Relaxed structures from a DFT study of Al on Si's site in SiO2 (P3221)

They can include metastable forms and reference structures, such as a clean host or a free molecule. Learned potentials proposed many of the starting structures, and made any amorphous part.

A periodic cell (AlO96Si47, charge +1, net moment 2 μB), relaxed in HSE06:
144
Lattice="-12.4556 4.3147 0 -2.4911 -12.9442 0 7.4733 4.3147 10.9336" pbc="T T T"
Si -3.702 -6.329 0.032
Si -11.162 -2.083 0.009
Si -6.165 -2.055 -0.001
Si -1.201 -2.057 0.005
O -4.771 -10.365 0.706
O -7.222 -6.101 0.728
O -2.245 -6.127 0.673
O -9.748 -1.812 0.726
O -4.741 -1.81 0.707
O -12.231 2.539 0.7
O -7.235 2.494 0.716
O -12.043 -5.999 0.754
O -9.677 -6.914 1.085
O -12.234 -2.583 1.111
O -7.242 -2.505 1.113
O -2.256 -2.533 1.128
O -9.739 1.813 1.098
O -4.744 1.798 1.12
O -2.296 -10.975 1.212
O -4.737 -6.787 1.169
Si -1.197 -6.595 1.814
Si -3.681 -2.268 1.832
Si -8.656 -2.247 1.829
Si -6.164 2.05 1.832
Si -11.163 2.055 1.805
Si -3.752 -10.816 1.871
Si -11.003 -6.641 1.918
Si -6.17 -6.555 1.868
O -11.636 -7.97 2.513
O -1.714 -7.965 2.495
O -9.127 -3.619 2.542
O -4.173 -3.632 2.538
O 0.813 -3.629 2.501
O -1.724 0.73 2.51
O -6.649 -7.928 2.552
O -6.633 0.689 2.552
O -1.052 -5.438 2.923
O 1.422 -1.104 2.929
O -6.041 3.223 2.934
O -3.667 -9.679 3.011
O -10.935 -5.465 2.989
O -6.062 -5.4 2.984
O -8.52 -1.097 2.951
O -3.546 -1.115 2.952
Si -0.115 -4.325 3.622
Si -2.61 -0.002 3.641
Si -10.107 4.304 3.648
Si -7.591 -8.633 3.657
Si -2.649 -8.607 3.653
Si -10.028 -4.295 3.683
Si -5.111 -4.293 3.671
Si -7.583 0.006 3.659
O -8.541 -7.523 4.346
O -3.534 -7.455 4.333
O -1.046 -3.223 4.333
O -8.528 1.118 4.347
O 1.44 1.133 4.311
O -11.024 -3.235 4.354
O -6.047 -3.176 4.356
O -3.551 1.078 4.378
O 0.828 -5.02 4.732
O -1.614 -0.681 4.712
O -1.704 -9.313 4.754
O -9.103 -4.995 4.793
O -4.189 -4.967 4.808
O -6.664 -0.668 4.802
O -9.173 3.631 4.77
O -4.181 3.608 4.779
Si -1.143 -2.043 5.429
Si -8.653 -6.383 5.486
Si 1.295 -6.375 5.459
Si -3.677 -6.337 5.481
Si -6.161 -2.035 5.488
Si -3.674 2.247 5.477
Si -8.654 2.273 5.459
Si 1.288 2.269 5.451
O 0.295 -1.803 6.12
O -7.217 2.57 6.133
O -7.231 -6.15 6.193
O -2.251 -6.079 6.176
O -9.727 -1.812 6.154
O -4.736 -1.787 6.195
O -2.258 2.515 6.187
O 2.714 2.533 6.154
O -4.73 -6.861 6.585
O 0.233 -6.829 6.579
O -7.226 -2.499 6.613
O -2.206 -2.457 6.564
O 2.781 -2.512 6.619
O -4.743 1.785 6.602
O 0.231 1.77 6.561
O -7.255 6.114 6.581
Si -6.147 -6.598 7.299
Si -1.191 -6.565 7.287
Si -8.672 -2.279 7.274
Si -3.634 -2.268 7.271
Si 1.326 -2.258 7.273
Si -1.181 2.038 7.289
Si -6.165 2.113 7.258
Si 3.774 2.071 7.279
O -4.049 -3.689 7.91
O -6.739 0.743 7.942
O -1.681 -7.93 7.984
O 3.314 -7.941 8.005
O 0.846 -3.634 7.962
O -1.671 0.669 7.992
O 3.285 0.707 7.982
O -4.137 4.995 8.029
O -5.992 -5.42 8.39
O -1.049 -5.41 8.403
O 3.883 -5.419 8.403
O -3.531 -1.148 8.44
O 1.429 -1.108 8.402
O -6.043 3.226 8.407
O -1.028 3.181 8.412
O 3.908 3.229 8.394
Si -4.991 -4.344 9.043
Si -7.73 0.097 9.008
Si 2.359 -8.628 9.115
Si -0.098 -4.309 9.082
Si -2.6 -0.014 9.115
Si 2.357 0.01 9.099
Si -5.095 4.315 9.132
Si -0.102 4.301 9.106
O -5.845 -3.166 9.724
O 1.441 -7.507 9.814
O -1.015 -3.172 9.766
O 3.829 -3.211 9.849
O -3.553 1.081 9.815
O 1.417 1.095 9.82
O -6.04 5.417 9.823
O -1.057 5.378 9.825
O -4.089 -5.029 10.188
O 0.811 -4.99 10.223
O 3.306 -0.679 10.214
O -6.657 -0.496 10.168
O 0.851 3.626 10.218
O 5.778 3.617 10.232
O -1.679 -0.685 10.264
O -4.191 3.595 10.253
Si 1.29 -6.355 10.931
Al -6.164 -2.054 10.932
Si -1.136 -2.051 10.905
Si -1.173 6.548 10.924

A periodic cell (AlO96Si47, net moment 1 μB), relaxed in HSE06:
144
Lattice="-12.4556 4.3147 0 -2.4911 -12.9442 0 7.4733 4.3147 10.9336" pbc="T T T"
Si -6.162 -10.7 0.005
Si -8.602 -6.378 0.023
Si -11.151 -2.059 0.014
Si -6.177 -2.052 0.006
Si -8.666 2.23 0.025
Al -13.582 -6.206 0.08
O -2.229 -6.107 0.65
O -4.75 -10.458 0.728
O -11.993 -6.085 0.658
O -7.147 -6.089 0.656
O -9.734 -1.773 0.724
O -4.751 -1.814 0.713
O -12.217 2.52 0.668
O -7.25 2.517 0.721
O -4.69 -6.824 1.141
O -12.211 -2.536 1.13
O -7.246 -2.512 1.122
O -2.255 -2.505 1.123
O -9.745 1.765 1.121
O -4.758 1.781 1.103
O -2.248 -11.174 1.188
O -9.569 -6.867 1.215
Si -3.677 -10.92 1.849
Si -11.045 -6.589 1.825
Si -6.129 -6.562 1.815
Si -1.197 -6.584 1.795
Si -3.682 -2.264 1.833
Si -8.665 -2.246 1.835
Si -11.174 2.061 1.811
Si -6.165 2.058 1.827
O -11.601 -7.955 2.495
O -1.701 -7.955 2.477
O -6.641 -7.922 2.508
O -9.143 -3.611 2.539
O 0.772 -3.605 2.52
O -6.654 0.7 2.536
O -4.148 -3.63 2.55
O -1.696 0.67 2.561
O -6.027 -5.413 2.945
O -1.079 -5.432 2.922
O -8.53 -1.088 2.95
O 1.422 -1.079 2.901
O -6.016 3.22 2.932
O -3.574 -9.746 2.964
O -10.945 -5.479 3.001
O -3.572 -1.113 2.956
Si -7.57 -8.617 3.629
Si -2.616 -8.634 3.622
Si -0.142 -4.331 3.632
Si -10.087 4.341 3.596
Si -10.051 -4.327 3.665
Si -5.097 -4.312 3.662
Si -7.592 0.015 3.653
Si -2.632 -0.018 3.671
O -8.511 -7.52 4.34
O -3.533 -7.507 4.319
O 1.434 1.139 4.293
O -11.024 -3.245 4.357
O -6.034 -3.206 4.364
O -1.078 -3.247 4.37
O -8.524 1.124 4.354
O -3.566 1.087 4.377
O -1.668 -9.296 4.747
O 0.816 -5.03 4.724
O -9.194 3.642 4.74
O -4.134 3.633 4.74
O -9.088 -4.979 4.788
O -4.186 -5.009 4.799
O -6.657 -0.683 4.766
O -1.709 -0.727 4.791
Si 1.302 -6.383 5.448
Si -8.673 2.3 5.449
Si 1.301 2.27 5.433
Si -8.652 -6.373 5.463
Si -3.677 -6.386 5.462
Si -1.203 -2.088 5.483
Si -6.178 -2.043 5.474
Si -3.688 2.266 5.469
O -9.726 -1.8 6.14
O -7.247 2.636 6.119
O -7.228 -6.144 6.182
O -2.267 -6.111 6.19
O -4.75 -1.779 6.178
O 0.218 -1.818 6.186
O -2.273 2.505 6.2
O 2.719 2.516 6.156
O 0.228 1.796 6.543
O -4.738 -6.898 6.57
O 0.237 -6.822 6.577
O -2.272 -2.561 6.604
O -7.234 -2.496 6.605
O 2.732 -2.491 6.578
O -4.781 1.837 6.57
O -7.244 6.11 6.565
Si -6.219 2.102 7.242
Si -6.163 -6.651 7.27
Si -1.179 -6.562 7.293
Si -8.676 -2.236 7.284
Si -3.68 -2.215 7.293
Si 1.311 -2.25 7.294
Si -1.175 2.053 7.289
Si 3.788 2.06 7.272
O -6.785 0.731 7.847
O -1.649 -7.922 8.013
O 3.31 -7.923 7.987
O -4.221 -3.552 8.049
O 0.848 -3.618 8.007
O -1.623 0.694 8.029
O 3.307 0.705 7.996
O -4.173 4.951 7.992
O -5.998 -5.494 8.396
O -1.045 -5.397 8.4
O 3.866 -5.388 8.391
O -3.523 -1.066 8.398
O 1.435 -1.086 8.404
O -6.076 3.198 8.419
O -1.026 3.221 8.394
O 3.925 3.225 8.38
Si -7.639 0.06 9.045
Si 2.372 -8.625 9.095
Si -5.077 -4.402 9.091
Si -0.091 -4.312 9.118
Si -2.573 0.006 9.139
Si 2.366 0.02 9.114
Si -5.124 4.288 9.119
Si -0.101 4.321 9.115
O -6.099 -3.245 9.746
O 1.433 -7.535 9.813
O -1.031 -3.213 9.827
O 3.871 -3.147 9.751
O -3.511 1.114 9.825
O 1.418 1.127 9.801
O -6.051 5.41 9.808
O -1.054 5.425 9.809
O -6.637 -0.558 10.11
O 0.834 -5.018 10.232
O -4.189 3.611 10.244
O 0.818 3.639 10.25
O 5.801 3.614 10.203
O -4.191 -5.02 10.263
O -1.666 -0.713 10.259
O 3.289 -0.65 10.254
Si 3.798 -2.033 10.912
Si 6.275 2.255 10.922

A periodic cell (AlO96Si47, charge -1), relaxed in HSE06:
144
Lattice="-12.4556 4.3147 0 -2.4911 -12.9442 0 7.4733 4.3147 10.9336" pbc="T T T"
Si -6.146 -10.68 0.016
Si -8.627 -6.383 0.031
Al -13.606 -6.298 0.003
Si -11.167 -2.096 0
Si -6.183 -2.049 0
O -4.742 -10.42 0.735
O -7.172 -6.094 0.669
O -2.251 -6.118 0.66
O -12.035 -6.047 0.679
O -9.748 -1.813 0.712
O -4.76 -1.814 0.715
O -12.232 2.51 0.706
O -7.241 2.519 0.692
O -4.712 -6.834 1.133
O -12.227 -2.552 1.122
O -7.252 -2.519 1.11
O -2.267 -2.517 1.117
O -9.732 1.805 1.101
O -4.75 1.801 1.109
O -2.234 -11.144 1.246
O -9.601 -6.856 1.218
Si -11.088 -6.568 1.818
Si -6.144 -6.569 1.818
Si -1.207 -6.593 1.795
Si -8.671 -2.258 1.826
Si -3.687 -2.266 1.832
Si -11.152 2.065 1.813
Si -6.173 2.067 1.809
Si -3.657 -10.888 1.855
O -11.608 -7.943 2.51
O -6.655 -7.926 2.519
O -1.709 -7.935 2.523
O -9.135 -3.618 2.547
O -4.159 -3.632 2.546
O 0.833 -3.621 2.52
O -6.656 0.704 2.52
O -1.734 0.705 2.549
O -6.03 -5.419 2.946
O -1.062 -5.413 2.895
O -8.529 -1.089 2.93
O 1.433 -1.094 2.926
O -6.037 3.221 2.927
O -3.618 -9.723 2.996
O -10.947 -5.477 3.018
O -3.57 -1.118 2.955
Si -7.584 -8.627 3.636
Si -2.634 -8.635 3.643
Si -0.114 -4.329 3.616
Si -7.584 0.007 3.638
Si -10.079 4.337 3.608
Si -10.043 -4.335 3.674
Si -5.102 -4.317 3.663
Si -2.633 -0.009 3.661
O -1.039 -3.224 4.337
O 1.44 1.114 4.333
O -8.516 -7.533 4.361
O -3.539 -7.506 4.353
O -10.998 -3.243 4.377
O -6.044 -3.213 4.359
O -8.519 1.108 4.351
O -3.582 1.061 4.401
O 0.812 -5.039 4.729
O -6.641 -0.691 4.742
O -9.168 3.631 4.741
O -4.151 3.608 4.739
O -1.683 -9.314 4.761
O -9.072 -4.986 4.789
O -4.182 -5.007 4.794
O -1.678 -0.711 4.758
Si -8.667 2.281 5.449
Si -8.641 -6.376 5.477
Si -3.681 -6.374 5.485
Si 1.306 -6.383 5.466
Si -1.185 -2.072 5.458
Si -6.171 -2.049 5.473
Si -3.695 2.252 5.48
Si 1.292 2.259 5.452
O -7.245 2.59 6.136
O -7.22 -6.151 6.192
O -2.26 -6.097 6.191
O -9.738 -1.778 6.178
O -4.744 -1.8 6.175
O 0.232 -1.8 6.176
O -2.276 2.503 6.2
O 2.706 2.519 6.181
O -4.736 -6.886 6.588
O 0.23 -6.835 6.579
O -7.252 -2.486 6.58
O -2.254 -2.55 6.56
O 2.727 -2.506 6.569
O -4.776 1.831 6.595
O 0.22 1.782 6.563
O -7.247 6.124 6.574
Si -6.153 -6.616 7.308
Si -1.185 -6.565 7.297
Si -3.675 -2.298 7.282
Si -8.666 -2.223 7.306
Si 1.312 -2.247 7.289
Si -1.19 2.038 7.299
Si -6.214 2.082 7.272
Si 3.79 2.073 7.287
O -4.14 -3.686 7.939
O -6.75 0.719 7.911
O -1.669 -7.928 8.004
O 3.308 -7.916 7.992
O 0.828 -3.606 8.004
O -1.657 0.676 8.019
O 3.323 0.714 8.015
O -4.163 4.96 8
O -6.007 -5.477 8.419
O -1.031 -5.412 8.413
O 3.884 -5.38 8.411
O -3.513 -1.142 8.396
O 1.451 -1.082 8.397
O -6.082 3.216 8.414
O -1.034 3.201 8.408
O 3.923 3.241 8.39
Si 2.381 -8.614 9.108
Si -5.115 -4.3 9.093
Si -0.096 -4.31 9.124
Si -2.6 -0.038 9.125
Si 2.37 0.025 9.12
Si -7.632 0.06 9.11
Si -5.114 4.291 9.118
Si -0.117 4.32 9.115
O -6.048 -3.196 9.703
O 3.838 -3.105 9.713
O 1.446 -7.523 9.829
O -1.039 -3.22 9.838
O -3.539 1.076 9.811
O 1.411 1.134 9.791
O -6.037 5.405 9.824
O -1.065 5.414 9.813
O -4.151 -4.997 10.204
O 0.843 -5.004 10.233
O -6.713 -0.508 10.25
O -4.188 3.581 10.23
O 0.817 3.641 10.244
O 5.792 3.606 10.214
O -1.668 -0.716 10.252
O 3.272 -0.633 10.283
Si 3.78 -2.034 10.909
Si 6.278 2.254 10.932
Si -1.195 6.592 10.915

A periodic cell (AlO96Si47, charge +1, net moment 2 μB), relaxed in DD-r2SCAN (41.7% exact exchange):
144
Lattice="-12.2604 4.2471 0 -2.4521 -12.7414 0 7.3562 4.2471 10.7833" pbc="T T T"
Si -3.636 -6.203 0.027
Si -10.979 -2.033 0.007
Si -1.168 -2.002 0.001
O -2.171 -6.026 0.626
O -4.62 -10.223 0.652
O -7.065 -5.997 0.682
O -11.83 -5.892 0.723
O -9.553 -1.787 0.677
O -4.626 -1.775 0.658
O -11.99 2.494 0.651
O -7.076 2.475 0.654
O -9.493 -6.806 1.096
O -12.005 -2.547 1.13
O -7.083 -2.476 1.129
O -2.178 -2.487 1.144
O -9.535 1.782 1.13
O -4.617 1.786 1.141
O -4.62 -6.685 1.183
O -2.194 -10.85 1.285
Si -6.062 -6.474 1.839
Si -1.174 -6.513 1.788
Si -3.616 -2.255 1.803
Si -8.507 -2.238 1.802
Si -10.975 1.996 1.781
Si -6.057 2.006 1.795
Si -3.667 -10.692 1.856
Si -10.801 -6.566 1.929
O -1.718 -7.886 2.41
O 0.776 -3.618 2.431
O -1.736 0.666 2.449
O -11.489 -7.878 2.451
O -6.57 -7.846 2.473
O -9.003 -3.607 2.472
O -4.128 -3.623 2.455
O -6.558 0.646 2.464
O -1.066 -5.393 2.922
O -8.408 -1.119 2.942
O 1.365 -1.128 2.926
O -5.983 3.141 2.925
O -3.64 -9.574 3.004
O -10.789 -5.41 2.994
O -5.99 -5.359 2.979
O -3.53 -1.145 2.955
Si -7.506 -8.492 3.601
Si -2.637 -8.478 3.594
Si -0.146 -4.256 3.574
Si -9.894 -4.225 3.639
Si -5.051 -4.23 3.615
Si -7.486 0.008 3.6
Si -2.616 -0.007 3.601
Si -9.99 4.234 3.604
O -8.443 -7.354 4.233
O -3.498 -7.3 4.227
O -1.062 -3.128 4.233
O 1.379 1.144 4.233
O -10.874 -3.137 4.257
O -5.968 -3.088 4.253
O -8.417 1.134 4.251
O -3.541 1.102 4.283
O -1.694 -9.126 4.714
O 0.782 -4.896 4.711
O -1.637 -0.632 4.704
O -9.056 3.612 4.736
O -4.149 3.6 4.748
O -8.977 -4.863 4.775
O -4.139 -4.853 4.773
O -6.568 -0.615 4.756
Si -8.503 -6.258 5.406
Si -3.602 -6.22 5.4
Si 1.284 -6.249 5.387
Si -6.047 -1.98 5.402
Si -1.122 -1.992 5.36
Si -3.613 2.242 5.4
Si -8.506 2.259 5.382
Si 1.278 2.26 5.381
O -9.532 -1.771 6.035
O 0.329 -1.773 6.001
O -7.06 2.539 6.006
O 2.719 2.497 6.03
O -7.063 -6.067 6.057
O -2.167 -5.984 6.055
O -4.614 -1.76 6.074
O -2.18 2.483 6.058
O -4.605 -6.771 6.52
O 0.277 -6.729 6.529
O -7.072 -2.46 6.54
O -2.125 -2.44 6.521
O 0.271 1.762 6.519
O -7.092 6.014 6.523
O 2.781 -2.474 6.562
O -4.625 1.769 6.553
Si -6.034 -6.538 7.188
Si -1.159 -6.488 7.189
Si -8.522 -2.269 7.165
Si -3.568 -2.268 7.176
Si 1.315 -2.242 7.17
Si -1.159 1.997 7.191
Si 3.73 2.015 7.175
Si -6.064 2.06 7.155
O -1.679 -7.85 7.837
O 3.237 -7.86 7.849
O -4.017 -3.682 7.771
O 0.814 -3.616 7.816
O -1.674 0.628 7.845
O -6.65 0.69 7.787
O 3.214 0.651 7.828
O -4.102 4.853 7.866
O -5.922 -5.403 8.307
O -1.049 -5.371 8.331
O 3.803 -5.379 8.321
O 1.379 -1.126 8.319
O -5.993 3.132 8.332
O -1.058 3.107 8.337
O 3.824 3.133 8.316
O -3.5 -1.177 8.36
Si -7.655 0.11 8.849
Si -4.973 -4.273 8.913
Si 2.298 -8.495 8.986
Si -0.113 -4.247 8.961
Si -2.587 -0.018 8.984
Si 2.291 0.015 8.969
Si -5.048 4.241 9.001
Si -0.141 4.245 8.982
O -5.841 -3.079 9.497
O 1.395 -7.355 9.642
O -1.018 -3.095 9.604
O -3.531 1.088 9.649
O 1.369 1.132 9.635
O -5.968 5.371 9.647
O -1.073 5.364 9.64
O 3.747 -3.121 9.68
O -4.089 -4.881 10.108
O 0.802 -4.869 10.114
O -1.674 -0.641 10.149
O 3.225 -0.62 10.111
O -6.561 -0.454 10.053
O -4.15 3.572 10.143
O 0.792 3.619 10.123
O 5.674 3.604 10.122
Si 1.3 -6.234 10.781
Al -6.104 -2.077 10.781
Si -1.107 -2 10.755
Si 1.295 2.253 10.778
Si -1.153 6.489 10.773

A periodic cell (AlO96Si47, net moment 1 μB), relaxed in DD-r2SCAN (41.7% exact exchange):
144
Lattice="-12.2604 4.2471 0 -2.4521 -12.7414 0 7.3562 4.2471 10.7833" pbc="T T T"
Si -6.048 -10.506 0.009
Si -8.459 -6.259 0.024
Si -10.968 -2.009 0.012
Si -6.068 -1.996 0.006
Si -8.514 2.214 0.026
Al -13.366 -6.049 0.117
O -11.761 -5.991 0.614
O -7 -5.998 0.621
O -2.16 -6.011 0.61
O -11.977 2.481 0.625
O -4.625 -10.284 0.683
O -4.63 -1.782 0.665
O -9.539 -1.748 0.677
O -7.086 2.479 0.672
O -11.983 -2.5 1.146
O -7.086 -2.473 1.145
O -2.174 -2.469 1.143
O -9.544 1.735 1.145
O -4.632 1.75 1.13
O -2.172 -11.012 1.211
O -9.383 -6.77 1.226
O -4.58 -6.723 1.157
Si -3.603 -10.77 1.826
Si -10.863 -6.512 1.798
Si -6.025 -6.487 1.794
Si -1.174 -6.508 1.769
Si -3.613 -2.252 1.808
Si -8.519 -2.236 1.81
Si -10.985 2.002 1.789
Si -6.054 2 1.802
O -11.445 -7.872 2.423
O -1.698 -7.879 2.406
O -6.558 -7.845 2.444
O 0.741 -3.598 2.444
O -9.021 -3.601 2.465
O -4.11 -3.616 2.478
O -6.576 0.642 2.459
O -1.701 0.619 2.484
O -5.96 -5.373 2.944
O -1.09 -5.391 2.918
O -8.427 -1.114 2.948
O 1.375 -1.108 2.905
O -5.949 3.124 2.933
O -3.551 -9.635 2.968
O -10.802 -5.432 2.989
O -3.543 -1.14 2.955
Si -9.956 4.271 3.55
Si -7.481 -8.487 3.584
Si -2.605 -8.504 3.573
Si -9.922 -4.263 3.612
Si -0.167 -4.266 3.58
Si -5.045 -4.248 3.613
Si -7.503 0.012 3.601
Si -2.62 -0.017 3.619
O -8.409 -7.367 4.245
O -3.503 -7.351 4.223
O 1.388 1.156 4.205
O -10.875 -3.156 4.259
O -1.085 -3.152 4.264
O -5.968 -3.122 4.273
O -8.417 1.145 4.254
O -3.541 1.107 4.281
O -1.665 -9.113 4.719
O 0.776 -4.912 4.699
O -6.576 -0.633 4.734
O -9.065 3.629 4.712
O -4.098 3.615 4.722
O -8.973 -4.866 4.755
O -4.139 -4.891 4.77
O -1.701 -0.67 4.759
Si -8.506 -6.254 5.388
Si -3.603 -6.264 5.386
Si 1.297 -6.261 5.375
Si -6.066 -1.988 5.4
Si -1.167 -2.029 5.401
Si -3.62 2.248 5.399
Si -8.522 2.286 5.373
Si 1.295 2.256 5.362
O -9.524 -1.768 6.019
O 2.726 2.482 6.037
O -7.083 2.588 6
O -7.066 -6.049 6.055
O -2.179 -6.014 6.064
O 0.267 -1.786 6.058
O -4.624 -1.748 6.052
O -2.191 2.464 6.077
O -4.613 -6.79 6.518
O 0.286 -6.72 6.528
O -2.183 -2.52 6.544
O 2.738 -2.452 6.523
O -4.659 1.797 6.527
O 0.275 1.766 6.496
O -7.081 6.013 6.519
O -7.07 -2.452 6.559
Si -6.109 2.041 7.147
Si -6.054 -6.577 7.165
Si -1.145 -6.485 7.193
Si -8.526 -2.218 7.187
Si -3.605 -2.208 7.188
Si 1.305 -2.236 7.193
Si -1.144 1.994 7.192
Si 3.742 2.007 7.176
O -6.702 0.679 7.711
O 3.24 -7.838 7.842
O -4.132 4.825 7.84
O -1.649 -7.844 7.861
O 0.81 -3.602 7.857
O -4.175 -3.547 7.882
O -1.624 0.634 7.88
O 3.233 0.653 7.853
O -5.933 -5.457 8.319
O -1.054 -5.356 8.324
O 3.783 -5.341 8.319
O -3.495 -1.102 8.325
O 1.385 -1.108 8.325
O -6.011 3.108 8.339
O -1.039 3.125 8.322
O 3.84 3.136 8.307
Si -7.551 0.067 8.93
Si 2.312 -8.487 8.973
Si -5.001 -4.356 8.95
Si -0.116 -4.245 8.993
Si -2.561 -0.002 9.015
Si 2.3 0.02 8.991
Si -5.071 4.218 8.992
Si -0.127 4.25 8.989
O 1.39 -7.373 9.644
O -6.034 -3.167 9.575
O 3.771 -3.049 9.575
O 1.367 1.15 9.631
O -5.977 5.364 9.637
O -1.063 5.378 9.638
O -1.043 -3.124 9.654
O -3.485 1.129 9.653
O -6.563 -0.488 10.021
O 0.798 -4.896 10.132
O -4.145 3.592 10.135
O 0.783 3.625 10.146
O 5.696 3.601 10.1
O -4.145 -4.905 10.156
O -1.658 -0.661 10.158
O 3.211 -0.596 10.155
Si 3.742 -1.978 10.761
Si 6.191 2.241 10.773

A periodic cell (AlO96Si47, charge -1), relaxed in DD-r2SCAN (41.7% exact exchange):
144
Lattice="-12.2604 4.2471 0 -2.4521 -12.7414 0 7.3562 4.2471 10.7833" pbc="T T T"
Si -6.034 -10.492 0.017
Si -8.484 -6.264 0.03
Al -13.38 -6.175 0.002
O -7.022 -6.003 0.629
O -2.177 -6.017 0.617
O -11.8 -5.947 0.631
O -7.079 2.49 0.641
O -4.615 -10.263 0.687
O -9.549 -1.786 0.662
O -4.637 -1.778 0.665
O -11.989 2.466 0.656
O -4.598 -6.734 1.146
O -11.994 -2.51 1.14
O -7.09 -2.482 1.131
O -2.183 -2.482 1.136
O -9.527 1.774 1.128
O -4.629 1.772 1.134
O -9.414 -6.754 1.232
O -2.146 -10.978 1.267
Si -3.581 -10.746 1.829
Si -10.905 -6.486 1.79
Si -6.038 -6.494 1.792
Si -1.18 -6.511 1.769
Si -3.615 -2.254 1.803
Si -8.523 -2.249 1.798
Si -10.961 2.008 1.79
Si -6.065 2.014 1.782
O -11.453 -7.855 2.436
O -6.57 -7.849 2.449
O -6.58 0.652 2.44
O -1.706 -7.85 2.454
O -9.013 -3.609 2.47
O -4.117 -3.617 2.469
O -11.458 0.638 2.45
O -1.719 0.645 2.475
O -5.96 -5.378 2.939
O -1.072 -5.367 2.893
O -8.422 -1.116 2.926
O -3.536 -1.141 2.949
O 1.387 -1.118 2.924
O -5.97 3.13 2.926
O -3.582 -9.615 2.987
O -10.807 -5.427 3.006
Si -7.493 -8.493 3.587
Si -2.62 -8.502 3.594
Si -9.916 -4.267 3.619
Si -5.047 -4.252 3.608
Si -0.141 -4.26 3.567
Si -7.493 0.006 3.584
Si -2.617 -0.009 3.608
Si -9.948 4.269 3.558
O -1.052 -3.128 4.232
O 1.391 1.131 4.245
O -8.408 -7.372 4.263
O -3.515 -7.356 4.26
O -10.852 -3.147 4.271
O -5.973 -3.127 4.259
O -8.413 1.127 4.251
O -3.552 1.091 4.291
O -1.678 -9.13 4.732
O 0.769 -4.915 4.71
O -1.682 -0.656 4.738
O -6.555 -0.639 4.707
O -9.039 3.617 4.709
O -4.113 3.595 4.718
O -8.962 -4.867 4.758
O -4.133 -4.89 4.757
Si -8.492 -6.251 5.401
Si -3.609 -6.252 5.408
Si 1.298 -6.259 5.391
Si -6.061 -1.996 5.393
Si -1.157 -2.018 5.383
Si -3.625 2.237 5.403
Si 1.287 2.246 5.382
Si -8.518 2.267 5.372
O -7.083 2.541 6.016
O -7.057 -6.047 6.064
O -2.173 -6.003 6.064
O -4.623 -1.775 6.051
O 0.272 -1.772 6.052
O -9.538 -1.747 6.056
O -2.193 2.46 6.075
O 2.716 2.484 6.058
O -4.613 -6.771 6.539
O 0.277 -6.736 6.527
O -2.173 -2.522 6.507
O 2.729 -2.465 6.513
O -7.093 -2.45 6.522
O -4.653 1.789 6.541
O 0.267 1.757 6.518
O -7.081 6.025 6.526
Si -6.045 -6.53 7.207
Si -1.151 -6.488 7.196
Si -3.606 -2.289 7.181
Si -8.517 -2.211 7.206
Si 1.302 -2.235 7.188
Si -6.102 2.021 7.172
Si -1.159 1.984 7.201
Si 3.746 2.016 7.189
O 3.233 -7.833 7.845
O -4.103 -3.67 7.799
O -6.662 0.663 7.772
O -4.122 4.845 7.848
O -1.667 -7.85 7.853
O 0.793 -3.593 7.857
O -1.651 0.623 7.875
O 3.248 0.657 7.865
O -5.947 -5.426 8.343
O -1.038 -5.372 8.335
O 3.801 -5.336 8.334
O -3.482 -1.166 8.314
O 1.397 -1.104 8.318
O -6.009 3.124 8.33
O -1.052 3.115 8.331
O 3.839 3.146 8.317
Si 2.319 -8.48 8.984
Si -5.07 -4.23 8.969
Si -0.12 -4.246 8.999
Si -2.586 -0.041 9.001
Si 2.306 0.022 8.993
Si -7.537 0.058 8.987
Si -5.059 4.224 8.988
Si -0.144 4.253 8.989
O -5.987 -3.103 9.53
O 3.755 -3.024 9.548
O -3.511 1.094 9.64
O 1.368 1.154 9.621
O -5.969 5.359 9.647
O -1.072 5.375 9.639
O 1.397 -7.366 9.657
O -1.05 -3.135 9.667
O -4.12 -4.875 10.105
O 0.81 -4.884 10.131
O -1.661 -0.666 10.147
O -6.63 -0.456 10.147
O -4.141 3.567 10.121
O 0.779 3.624 10.138
O 5.683 3.593 10.114
O 3.2 -0.589 10.171
Si 3.731 -1.984 10.758
Si -3.625 2.206 10.781
Si 6.196 2.24 10.78
Si 1.285 2.253 10.782
Si -1.164 6.515 10.765
